Relaxed crystal structures

Al2Si2O5(OH)4 (Cc), relaxed in r2SCAN+D4:
{"group": "Cc", "cell": {"a": 8.846, "b": 5.128, "c": 14.476, "beta": 99.43}, "sites": [["Al", "4a", 0, 0.079, 0], ["Al", "4a", 0.1639, 0.4154, 0.5], ["H", "4a", 0.0534, 0.4058, 0.1326], ["H", "4a", 0.262, 0.0175, 0.5862], ["H", "4a", 0.3707, 0.4259, 0.1314], ["H", "4a", 0.4046, 0.1785, 0.9195], ["Si", "4a", 0.0981, 0.2429, 0.8083], ["Si", "4a", 0.2691, 0.2704, 0.3093], ["O", "4a", 0.0005, 0.2293, 0.4257], ["O", "4a", 0.036, 0.3942, 0.0653], ["O", "4a", 0.1157, 0.2723, 0.9203], ["O", "4a", 0.1462, 0.5136, 0.762], ["O", "4a", 0.1654, 0.1034, 0.567], ["O", "4a", 0.2056, -0.0155, 0.2785], ["O", "4a", 0.3086, 0.3045, 0.4211], ["O", "4a", 0.3491, 0.4575, 0.065], ["O", "4a", 0.4214, 0.3132, 0.2613]]}

BiSiTe3 (P-31m), relaxed in r2SCAN+D4:
{"group": "P-31m", "cell": {"a": 7.305, "c": 7.372}, "sites": [["Bi", "2c", "1/3", "2/3", 0], ["Si", "2e", 0, 0, 0.1569], ["Te", "6k", 0.3258, 0, 0.2696]]}

Nb2SiTe4 (P-1), relaxed in r2SCAN+D4:
{"group": "P-1", "cell": {"a": 6.363, "b": 7.583, "c": 7.931, "alpha": 74.77, "beta": 89.99, "gamma": 82.37}, "sites": [["Nb", "2i", 0.1032, 1.0002, 0.3378], ["Nb", "2i", 0.3967, -0.0003, 0.838], ["Si", "1a", 0, 0, 0], ["Si", "1f", 0.5, 0, 0.5], ["Te", "2i", 0.183, 0.2589, 0.5435], ["Te", "2i", 0.2348, 0.2593, 0.0427], ["Te", "2i", 0.265, 0.7408, 0.6728], ["Te", "2i", 0.3175, 0.7408, 0.1739]]}

Ho2SiBr2 (R-3m), relaxed in r2SCAN+D4:
{"group": "R-3m", "cell": {"a": 4.073, "c": 29.606}, "sites": [["Ho", "6c", 0, 0, 0.3866], ["Si", "3a", 0, 0, 0], ["Br", "6c", 0, 0, 0.2211]]}

Ce2SiBr2 (R-3m), relaxed in r2SCAN+D4:
{"group": "R-3m", "cell": {"a": 4.337, "c": 30.141}, "sites": [["Ce", "6c", 0, 0, 0.3892], ["Si", "3a", 0, 0, 0], ["Br", "6c", 0, 0, 0.2188]]}

Al2Si4O11 (P-1), relaxed in r2SCAN+D4:
{"group": "P-1", "cell": {"a": 5.182, "b": 5.187, "c": 9.397, "alpha": 85.84, "beta": 79.32, "gamma": 61.38}, "sites": [["Al", "2i", 0.1878, 0.1872, -0.0002], ["Si", "2i", 0.2313, 0.511, 0.7033], ["Si", "2i", 0.414, 0.1362, 0.298], ["O", "1a", 0, 0, 0], ["O", "2i", 0.0628, 0.2819, 0.3671], ["O", "2i", 0.1159, 0.4896, 0.8753], ["O", "2i", 0.4002, 0.1823, 0.6333], ["O", "2i", 0.4578, 0.6461, 0.6768], ["O", "2i", 0.4493, 0.0755, 0.1253]]}
